Relaxed structures from a DFT study of CH2CH adsorbed on Ni/Si-terminated NiSi(111)

They can include metastable forms and reference structures, such as a clean host or a free molecule. Learned potentials proposed many of the starting structures, and made any amorphous part.

A slab (C2H3Ni42Si48), relaxed in rev-vdW-DF2 with the first 51 atoms held:
95
Lattice="12.2077 0 0 -3.6401 9.4845 0 0 0 22.5" pbc="T T F"
Si 10.925 0.632 6
Si 5.643 3.794 6
Si 0.36 6.955 6
Ni 10.224 2.833 6.214
Ni 4.942 5.995 6.214
Ni -0.341 9.156 6.214
Si 5.426 0.475 6.349
Si 0.144 3.637 6.349
Si 7.069 6.798 6.349
Si 1.746 1.488 6.425
Si 8.671 4.65 6.425
Si 3.389 7.811 6.425
Ni 3.874 2.291 6.56
Ni -1.409 5.453 6.56
Ni 5.516 8.614 6.56
Si 8.455 1.331 6.774
Si 3.172 4.492 6.774
Si -2.11 7.654 6.774
Ni 6.365 2.25 7.511
Ni 1.083 5.412 7.511
Ni 8.008 8.573 7.511
Ni -0.119 1.743 7.78
Ni 6.806 4.905 7.78
Ni 1.523 8.066 7.78
Si 9.998 2.662 8.517
Si 4.716 5.824 8.517
Si -0.567 8.985 8.517
Ni 2.372 1.702 8.731
Ni 9.297 4.863 8.731
Ni 4.015 8.025 8.731
Si 6.102 0.357 8.942
Si 4.499 2.505 8.866
Si 0.82 3.518 8.942
Si -0.783 5.667 8.866
Si 7.745 6.68 8.942
Si 6.142 8.828 8.866
Ni 8.229 1.16 9.077
Ni 2.947 4.321 9.077
Ni -2.336 7.483 9.077
Si 0.603 0.2 9.291
Si 7.528 3.361 9.291
Si 2.246 6.522 9.291
Ni 10.721 1.119 10.028
Ni 5.438 4.28 10.028
Ni 0.156 7.441 10.028
Ni 4.236 0.612 10.297
Ni -1.046 3.773 10.297
Ni 5.879 6.934 10.297
Si 2.147 1.531 11.033
Si 9.072 4.692 11.033
Si 3.789 7.854 11.033
Ni 6.731 0.578 11.243
Ni 1.437 3.704 11.236
Ni 8.36 6.878 11.224
Si 8.869 1.349 11.419
Si 3.573 4.491 11.418
Si -1.72 7.639 11.43
Si 5.171 2.372 11.483
Si -0.121 5.518 11.5
Si 6.817 8.688 11.481
Ni 0.394 0.002 11.588
Ni 7.299 3.164 11.586
Ni 2.027 6.324 11.582
Si 1.376 8.55 11.708
Si -0.343 2.228 11.788
Si 6.624 5.39 11.794
Ni 4.501 6.278 12.531
Ni -0.764 9.416 12.467
Ni 9.745 3.146 12.56
Ni 3.274 2.576 12.846
Ni -1.987 5.814 12.919
Ni 4.931 8.94 12.85
Si 1.247 3.39 13.636
Si 6.536 0.272 13.66
Ni 5.679 2.459 13.74
Ni 0.451 5.641 13.736
Si 8.203 6.616 13.655
Ni 7.39 8.858 13.696
Ni 1.283 8.07 13.831
Si 7.82 3.179 13.946
Si 0.945 0.214 13.95
Si 9.467 1.229 14.048
Ni -0.567 1.9 13.979
Si 4.235 4.346 14.015
Ni 6.423 5.007 13.978
Si 2.605 6.21 13.956
Si -0.931 7.558 14.057
Si 4.109 0.818 14.23
Si -1.11 4.09 14.249
Si 5.867 7.231 14.203
C -1.643 8.856 15.325
C 3.127 0.309 15.815
H -2.279 8.468 16.137
H 2.71 1.207 16.306
H 0.149 9.289 16.538

A slab (C2H3Ni42Si48), relaxed in rev-vdW-DF2 with the first 51 atoms held:
95
Lattice="12.2077 0 0 -3.6401 9.4845 0 0 0 22.5" pbc="T T F"
Si 10.925 0.632 6
Si 5.643 3.794 6
Si 0.36 6.955 6
Ni 10.224 2.833 6.214
Ni 4.942 5.995 6.214
Ni -0.341 9.156 6.214
Si 5.426 0.475 6.349
Si 0.144 3.637 6.349
Si 7.069 6.798 6.349
Si 1.746 1.488 6.425
Si 8.671 4.65 6.425
Si 3.389 7.811 6.425
Ni 3.874 2.291 6.56
Ni -1.409 5.453 6.56
Ni 5.516 8.614 6.56
Si 8.455 1.331 6.774
Si 3.172 4.492 6.774
Si -2.11 7.654 6.774
Ni 6.365 2.25 7.511
Ni 1.083 5.412 7.511
Ni 8.008 8.573 7.511
Ni -0.119 1.743 7.78
Ni 6.806 4.905 7.78
Ni 1.523 8.066 7.78
Si 9.998 2.662 8.517
Si 4.716 5.824 8.517
Si -0.567 8.985 8.517
Ni 2.372 1.702 8.731
Ni 9.297 4.863 8.731
Ni 4.015 8.025 8.731
Si 6.102 0.357 8.942
Si 4.499 2.505 8.866
Si 0.82 3.518 8.942
Si -0.783 5.667 8.866
Si 7.745 6.68 8.942
Si 6.142 8.828 8.866
Ni 8.229 1.16 9.077
Ni 2.947 4.321 9.077
Ni -2.336 7.483 9.077
Si 0.603 0.2 9.291
Si 7.528 3.361 9.291
Si 2.246 6.522 9.291
Ni 10.721 1.119 10.028
Ni 5.438 4.28 10.028
Ni 0.156 7.441 10.028
Ni 4.236 0.612 10.297
Ni -1.046 3.773 10.297
Ni 5.879 6.934 10.297
Si 2.147 1.531 11.033
Si 9.072 4.692 11.033
Si 3.789 7.854 11.033
Ni 6.724 0.547 11.216
Ni 1.431 3.728 11.239
Ni 8.364 6.904 11.232
Si 8.857 1.326 11.425
Si 3.551 4.484 11.415
Si -1.701 7.658 11.423
Si 5.172 2.364 11.471
Si -0.082 5.539 11.514
Si 6.798 8.69 11.518
Ni 7.32 3.162 11.582
Ni 2.063 6.358 11.616
Ni -3.276 9.479 11.586
Si 6.674 5.386 11.709
Si -0.301 2.225 11.794
Si 1.279 8.556 11.774
Ni 9.787 3.117 12.548
Ni 4.538 6.225 12.466
Ni -0.84 9.459 12.566
Ni -1.993 5.771 12.848
Ni 3.309 2.623 12.88
Ni 4.871 8.852 12.883
Si 6.511 0.3 13.577
Si 8.182 6.595 13.65
Ni 5.739 2.488 13.709
Si 1.299 3.402 13.654
Ni 0.569 5.697 13.709
Ni 6.561 4.93 13.844
Ni 7.27 8.747 13.801
Si 9.505 1.187 14.011
Ni -0.51 1.843 13.977
Si 7.884 3.07 13.973
Si 4.345 4.355 14.029
Si 3.035 7.208 13.965
Ni 1.054 8.256 13.958
Si -2.78 9.473 13.95
Si -1.084 7.521 14.06
Si -0.997 4.107 14.166
Si 4.146 0.95 14.259
Si 5.69 7.081 14.326
C 4.145 6.72 15.482
C 3.886 5.222 15.699
H 2.835 5.044 15.988
H 4.025 7.343 16.383
H 4.534 4.783 16.478
